Relaxed structures from a DFT study of Cu on Si's site in SiGe (F-43m); an ordered alloy

They can include metastable forms, forms that only their symmetry keeps from distorting, and reference structures, such as a clean host or a free molecule. Many lattices were held, and may come from another functional. Learned potentials proposed many of the starting structures, and made any amorphous part.

A supercell with the defect (1 Cu, 108 Ge and 107 Si atoms, net moment 1 μB), relaxed in HSE06:
216
Lattice="-0.0001 0 -16.6403 16.6402 0 0.0001 0 -16.6402 0" pbc="T T T"
Ge 8.323 -8.325 -16.637
Ge 5.552 -5.551 -16.634
Ge 0.033 -5.509 -16.633
Ge 8.317 -2.775 -16.639
Ge 13.875 -2.761 -16.638
Ge 2.751 -2.721 -16.607
Ge 5.518 -0.033 -16.632
Si 1.374 -15.286 -15.259
Si 6.918 -15.265 -15.263
Si 12.482 -15.256 -15.255
Si 4.152 -12.496 -15.262
Si 9.704 -12.482 -15.257
Si 15.258 -12.487 -15.257
Si 1.388 -9.707 -15.257
Si 6.933 -9.715 -15.255
Si 12.485 -9.703 -15.256
Si 9.713 -6.938 -15.254
Si 15.267 -6.914 -15.264
Si 12.486 -4.158 -15.257
Si 9.706 -1.388 -15.255
Si 4.165 -6.936 -15.246
Si 1.435 -4.161 -15.223
Si 6.94 -4.167 -15.245
Si 4.182 -1.435 -15.21
Si 15.257 -1.382 -15.238
Ge 13.862 -16.638 -13.857
Ge 0 -13.877 -13.869
Ge 5.542 -13.873 -13.872
Ge 11.092 -13.867 -13.87
Ge 2.772 -11.101 -13.874
Ge 8.32 -11.097 -13.867
Ge 13.87 -11.094 -13.871
Ge 0.005 -8.313 -13.874
Ge 5.549 -8.327 -13.867
Ge 11.097 -8.322 -13.867
Ge 8.327 -5.553 -13.866
Ge 13.872 -5.544 -13.869
Ge 0.01 -2.779 -13.868
Ge 11.096 -2.773 -13.87
Ge 2.78 -0.014 -13.87
Ge 8.314 -0.004 -13.872
Ge 2.784 -5.566 -13.838
Ge 5.578 -2.785 -13.83
Si 4.157 -15.258 -12.481
Si 9.702 -15.255 -12.488
Si 15.253 -15.253 -12.477
Si 1.387 -12.482 -12.483
Si 6.931 -12.484 -12.482
Si 12.48 -12.479 -12.485
Si 4.16 -9.716 -12.485
Si 9.708 -9.708 -12.48
Si 15.256 -9.701 -12.489
Si 1.389 -6.947 -12.466
Si 6.937 -6.939 -12.48
Si 12.484 -6.933 -12.481
Si 4.171 -4.17 -12.466
Si 9.713 -4.163 -12.482
Si 15.258 -4.16 -12.48
Si 1.389 -1.389 -12.478
Si 6.952 -1.389 -12.462
Si 12.475 -1.389 -12.476
Ge 11.086 -16.638 -11.097
Ge 2.774 -13.867 -11.097
Ge 8.319 -13.869 -11.096
Ge 13.864 -13.862 -11.094
Ge -0.001 -11.088 -11.1
Ge 5.547 -11.097 -11.095
Ge 11.094 -11.093 -11.094
Ge 2.777 -8.333 -11.091
Ge 8.322 -8.322 -11.091
Ge 13.869 -8.32 -11.096
Ge 5.553 -5.554 -11.086
Ge 0.002 -5.55 -11.094
Ge 11.097 -5.548 -11.094
Ge 2.776 -2.776 -11.093
Ge 8.333 -2.777 -11.088
Ge 13.868 -2.775 -11.096
Ge 0.002 -0.002 -11.094
Ge 5.549 -0.002 -11.095
Si 1.386 -15.251 -9.71
Si 6.932 -15.254 -9.707
Si 12.471 -15.249 -9.715
Si 4.158 -12.48 -9.706
Si 9.705 -12.48 -9.707
Si 15.25 -12.469 -9.715
Si 1.387 -9.708 -9.704
Si 6.933 -9.709 -9.705
Si 12.481 -9.705 -9.707
Si 4.164 -6.945 -9.707
Si 9.709 -6.933 -9.705
Si 15.255 -6.934 -9.705
Si 1.388 -4.162 -9.708
Si 6.943 -4.165 -9.707
Si 12.481 -4.16 -9.705
Si 4.162 -1.388 -9.708
Si 9.708 -1.387 -9.704
Si 15.251 -1.385 -9.709
Ge 8.318 -16.638 -8.32
Ge 13.858 -16.636 -8.333
Ge 5.547 -13.865 -8.323
Ge 11.089 -13.865 -8.319
Ge 16.636 -13.857 -8.333
Ge 2.775 -11.09 -8.319
Ge 8.318 -11.094 -8.318
Ge 13.867 -11.088 -8.318
Ge 0.001 -8.317 -8.316
Ge 5.548 -8.325 -8.314
Ge 11.095 -8.318 -8.318
Ge 2.776 -5.553 -8.327
Ge 8.324 -5.548 -8.314
Ge 13.869 -5.547 -8.321
Ge 0 -2.773 -8.326
Ge 5.553 -2.776 -8.327
Ge 11.089 -2.775 -8.321
Ge 2.773 0 -8.326
Si 15.237 -15.235 -6.961
Si 4.157 -15.255 -6.935
Si 9.699 -15.252 -6.931
Si 1.377 -12.471 -6.943
Si 6.929 -12.481 -6.929
Si 12.477 -12.475 -6.933
Si 4.157 -9.707 -6.923
Si 9.706 -9.706 -6.931
Si 15.254 -9.699 -6.927
Si 1.393 -6.928 -6.929
Si 6.934 -6.935 -6.929
Si 12.483 -6.929 -6.929
Si 4.168 -4.169 -6.949
Si 9.708 -4.158 -6.925
Si 15.256 -4.155 -6.934
Si 1.384 -1.383 -6.942
Si 6.935 -1.392 -6.936
Si 12.467 -1.376 -6.947
Ge 16.618 -16.618 -5.591
Ge 2.77 -13.855 -5.566
Ge 2.782 -2.779 -5.571
Ge 13.846 -2.769 -5.573
Ge 5.547 0 -5.554
Ge 11.088 -16.636 -5.547
Ge 8.313 -13.866 -5.542
Ge 13.863 -13.862 -5.549
Ge -0.002 -11.09 -5.544
Ge 5.544 -11.098 -5.54
Ge 11.092 -11.09 -5.545
Ge 2.774 -8.314 -5.537
Ge 8.32 -8.321 -5.543
Ge 13.869 -8.31 -5.54
Ge 0.005 -5.534 -5.544
Ge 5.545 -5.545 -5.543
Ge 11.097 -5.546 -5.541
Ge 8.316 -2.774 -5.54
Si 6.923 -15.263 -4.154
Si 1.364 -15.244 -4.197
Si 12.471 -15.245 -4.164
Si 4.149 -12.492 -4.154
Si 9.7 -12.477 -4.158
Si 15.251 -12.479 -4.161
Si 1.386 -9.705 -4.157
Si 6.927 -9.705 -4.155
Si 12.482 -9.701 -4.157
Si 9.707 -6.931 -4.156
Si 15.265 -6.918 -4.151
Si 6.924 -4.157 -4.151
Si 1.396 -4.129 -4.155
Si 12.489 -4.149 -4.155
Si 4.155 -1.399 -4.172
Si 9.705 -1.385 -4.158
Si 15.223 -1.359 -4.208
Si 4.154 -6.918 -4.148
Ge 2.681 -0.06 -2.852
Ge 13.86 -16.63 -2.781
Ge 5.504 -13.911 -2.769
Ge 11.088 -13.863 -2.773
Ge 16.633 -13.872 -2.778
Ge 2.77 -11.095 -2.77
Ge 8.307 -11.099 -2.772
Ge 13.867 -11.09 -2.773
Ge 0.006 -8.313 -2.767
Ge 5.543 -8.315 -2.769
Ge 11.102 -8.309 -2.772
Ge 2.78 -5.514 -2.753
Ge 8.317 -5.546 -2.77
Ge 13.91 -5.5 -2.766
Ge 5.528 -2.78 -2.759
Ge 11.093 -2.77 -2.77
Ge 0.032 -2.648 -2.848
Ge 8.316 -0.004 -2.769
Si 4.084 -15.338 -1.388
Si 9.704 -15.254 -1.388
Si 15.257 -15.266 -1.384
Si 1.382 -12.49 -1.39
Si 6.91 -12.503 -1.386
Si 12.476 -12.475 -1.391
Si 4.157 -9.707 -1.385
Si 9.708 -9.707 -1.385
Si 15.256 -9.704 -1.387
Si 1.393 -6.919 -1.384
Si 6.939 -6.939 -1.382
Si 12.503 -6.909 -1.385
Si 9.706 -4.159 -1.385
Si 15.329 -4.076 -1.384
Cu 1.41 -1.414 -1.351
Si 6.924 -1.392 -1.384
Si 12.483 -1.382 -1.389
Si 4.147 -4.137 -1.334
Ge 2.757 -13.893 -0.004
Ge 8.312 -13.874 -0.001
Ge 13.863 -13.865 -0.002
Ge 0.002 -11.096 -0.002
Ge 5.539 -11.101 -0.001
Ge 11.093 -11.09 0.001
Ge 2.775 -8.316 0.001
Ge 13.875 -8.311 0
Ge 11.097 -5.544 -0.001
Ge 11.091 0 -0.002
Ge 16.637 -0.034 -0.011

A supercell with the defect (1 Cu, 108 Ge and 107 Si atoms, net moment 3 μB), relaxed in HSE06:
216
Lattice="-0.0001 0 -16.6403 16.6402 0 0.0001 0 -16.6402 0" pbc="T T T"
Ge 11.092 -11.092 -16.638
Si 1.383 -15.255 -15.255
Si 6.934 -15.254 -15.254
Si 12.482 -15.255 -15.254
Si 4.16 -12.481 -15.254
Si 9.707 -12.48 -15.253
Si 15.255 -12.481 -15.254
Si 1.387 -9.707 -15.254
Si 6.932 -9.705 -15.253
Si 12.48 -9.707 -15.253
Si 4.157 -6.93 -15.256
Si 9.705 -6.932 -15.254
Si 15.254 -6.934 -15.254
Si 1.386 -4.153 -15.261
Si 6.93 -4.157 -15.256
Si 12.481 -4.16 -15.254
Si 4.153 -1.386 -15.261
Si 9.707 -1.387 -15.254
Si 15.256 -1.383 -15.255
Ge 2.772 -16.638 -13.869
Ge -0.001 -13.863 -13.863
Ge 5.546 -13.868 -13.868
Ge 11.094 -13.866 -13.866
Ge 2.774 -11.093 -13.867
Ge 8.319 -11.093 -13.867
Ge 13.867 -11.093 -13.866
Ge 0 -8.32 -13.867
Ge 5.545 -8.317 -13.868
Ge 11.093 -8.319 -13.867
Ge 2.771 -5.546 -13.868
Ge 8.317 -5.545 -13.868
Ge 13.868 -5.546 -13.868
Ge -0.002 -2.772 -13.87
Ge 5.546 -2.771 -13.868
Ge 11.093 -2.774 -13.868
Ge 8.32 0 -13.867
Ge 13.863 0.001 -13.863
Si 4.16 -15.254 -12.48
Si 9.707 -15.254 -12.48
Si 15.255 -15.255 -12.48
Si 1.389 -12.477 -12.477
Si 6.933 -12.48 -12.481
Si 12.481 -12.481 -12.48
Si 4.16 -9.705 -12.481
Si 9.707 -9.707 -12.48
Si 15.254 -9.707 -12.48
Si 1.385 -6.934 -12.48
Si 6.932 -6.932 -12.481
Si 12.48 -6.933 -12.481
Si 4.157 -4.157 -12.484
Si 9.705 -4.16 -12.481
Si 15.254 -4.16 -12.48
Si 1.386 -1.386 -12.482
Si 6.934 -1.385 -12.48
Si 12.477 -1.389 -12.477
Ge 11.093 -16.638 -11.091
Ge 2.774 -13.868 -11.092
Ge 8.32 -13.866 -11.094
Ge 13.867 -13.867 -11.091
Ge 5.547 -11.093 -11.094
Ge 11.094 -11.094 -11.093
Ge 16.638 -11.093 -11.091
Ge 2.775 -8.319 -11.095
Ge 8.319 -8.319 -11.094
Ge 13.866 -8.32 -11.094
Ge 0 -5.547 -11.094
Ge 5.545 -5.545 -11.096
Ge 11.093 -5.546 -11.095
Ge 2.772 -2.772 -11.094
Ge 8.319 -2.775 -11.095
Ge 13.868 -2.774 -11.092
Ge 0.002 -0.002 -11.092
Ge 5.546 0 -11.094
Si 1.387 -15.254 -9.705
Si 6.933 -15.254 -9.707
Si 12.482 -15.255 -9.705
Si 4.16 -12.48 -9.706
Si 9.707 -12.481 -9.706
Si 15.254 -12.482 -9.705
Si 1.387 -9.706 -9.707
Si 6.933 -9.707 -9.707
Si 12.481 -9.708 -9.706
Si 4.16 -6.933 -9.708
Si 9.707 -6.933 -9.707
Si 15.254 -6.934 -9.707
Si 1.387 -4.16 -9.707
Si 6.932 -4.16 -9.708
Si 12.48 -4.16 -9.707
Si 4.16 -1.387 -9.707
Si 9.706 -1.387 -9.708
Si 15.254 -1.387 -9.705
Ge 8.323 -16.638 -8.321
Ge 0.001 -13.869 -8.318
Ge 5.547 -13.867 -8.32
Ge 11.095 -13.867 -8.318
Ge 2.775 -11.093 -8.321
Ge 8.321 -11.094 -8.32
Ge 13.867 -11.095 -8.318
Ge 5.546 -8.319 -8.321
Ge 11.094 -8.321 -8.32
Ge 16.638 -8.323 -8.321
Ge 2.774 -5.546 -8.321
Ge 8.319 -5.546 -8.321
Ge 13.866 -5.548 -8.32
Ge 0.002 -2.773 -8.319
Ge 5.546 -2.774 -8.321
Ge 11.092 -2.775 -8.321
Ge 2.773 -0.002 -8.319
Ge 13.869 -0.001 -8.318
Si 4.159 -15.255 -6.932
Si 9.709 -15.255 -6.932
Si 15.256 -15.257 -6.929
Si 1.385 -12.479 -6.935
Si 6.934 -12.481 -6.932
Si 12.482 -12.482 -6.932
Si 4.16 -9.707 -6.934
Si 9.707 -9.707 -6.932
Si 15.254 -9.709 -6.932
Si 1.389 -6.937 -6.936
Si 6.933 -6.933 -6.934
Si 12.481 -6.934 -6.932
Si 4.159 -4.16 -6.933
Si 9.707 -4.16 -6.934
Si 15.254 -4.159 -6.932
Si 1.387 -1.387 -6.931
Si 6.936 -1.389 -6.936
Si 12.479 -1.385 -6.935
Ge -0.002 -5.551 -5.55
Ge 2.775 -13.865 -5.549
Ge 8.322 -13.867 -5.547
Ge 13.869 -13.869 -5.544
Ge 0.001 -11.096 -5.545
Ge 5.547 -11.093 -5.547
Ge 11.095 -11.095 -5.546
Ge 2.774 -8.322 -5.546
Ge 8.32 -8.32 -5.547
Ge 13.867 -8.323 -5.547
Ge 5.545 -5.546 -5.545
Ge 11.093 -5.548 -5.547
Ge 2.773 -2.773 -5.543
Ge 8.321 -2.774 -5.546
Ge 13.865 -2.775 -5.549
Ge 0.003 -0.003 -5.539
Ge 5.551 0.001 -5.55
Ge 11.096 -0.001 -5.545
Si 1.396 -15.262 -4.152
Si 6.934 -15.255 -4.158
Si 12.484 -15.257 -4.157
Si 4.159 -12.482 -4.159
Si 9.709 -12.481 -4.159
Si 15.256 -12.484 -4.157
Si 1.387 -9.708 -4.16
Si 6.934 -9.707 -4.16
Si 12.481 -9.709 -4.159
Si 4.16 -6.934 -4.16
Si 9.707 -6.933 -4.16
Si 15.255 -6.934 -4.158
Si 1.383 -4.159 -4.158
Si 6.933 -4.16 -4.16
Si 12.481 -4.159 -4.159
Si 4.158 -1.383 -4.158
Si 9.708 -1.387 -4.159
Si 15.261 -1.396 -4.152
Ge 0.003 -13.874 -2.77
Ge 5.551 -13.863 -2.774
Ge 11.096 -13.869 -2.773
Ge 2.773 -11.095 -2.771
Ge 8.322 -11.092 -2.775
Ge 13.869 -11.096 -2.773
Ge 0.002 -8.322 -2.772
Ge 5.547 -8.32 -2.773
Ge 11.092 -8.323 -2.775
Ge 13.863 -5.551 -2.775
Ge 2.772 -5.544 -2.775
Ge 8.32 -5.546 -2.773
Ge 0.007 -2.774 -2.766
Ge 5.544 -2.772 -2.775
Ge 11.095 -2.773 -2.772
Ge 2.775 -0.007 -2.766
Ge 8.322 -0.001 -2.772
Ge 13.875 -0.003 -2.77
Si 4.159 -15.255 -1.39
Si 9.708 -15.254 -1.386
Si 15.261 -15.261 -1.378
Si 1.387 -12.483 -1.386
Si 6.937 -12.477 -1.384
Si 12.479 -12.479 -1.388
Si 4.16 -9.707 -1.386
Si 9.706 -9.706 -1.386
Si 15.254 -9.708 -1.386
Si 1.386 -6.932 -1.387
Si 6.933 -6.933 -1.389
Si 12.477 -6.937 -1.384
Si 4.152 -4.152 -1.387
Si 9.707 -4.16 -1.386
Si 15.255 -4.159 -1.39
Cu 1.381 -1.382 -1.392
Si 6.932 -1.386 -1.387
Si 12.483 -1.387 -1.386
Ge 5.545 -16.638 -0.001
Ge 2.773 -13.87 0
Ge 8.321 -13.867 0.001
Ge 13.865 -13.864 0.001
Ge 0.002 -11.095 0
Ge 5.546 -11.093 0.001
Ge 2.772 -8.319 -0.001
Ge 8.319 -8.319 0.001
Ge 13.868 -8.321 0.001
Ge 5.546 -5.545 -0.002
Ge 11.093 -5.546 0.001
Ge 16.639 -5.544 -0.002
Ge 2.764 -2.764 -0.009
Ge 8.32 -2.772 -0.001
Ge 13.871 -2.773 0
Ge 0.007 -0.007 0.001
Ge 11.095 -0.002 -0.001
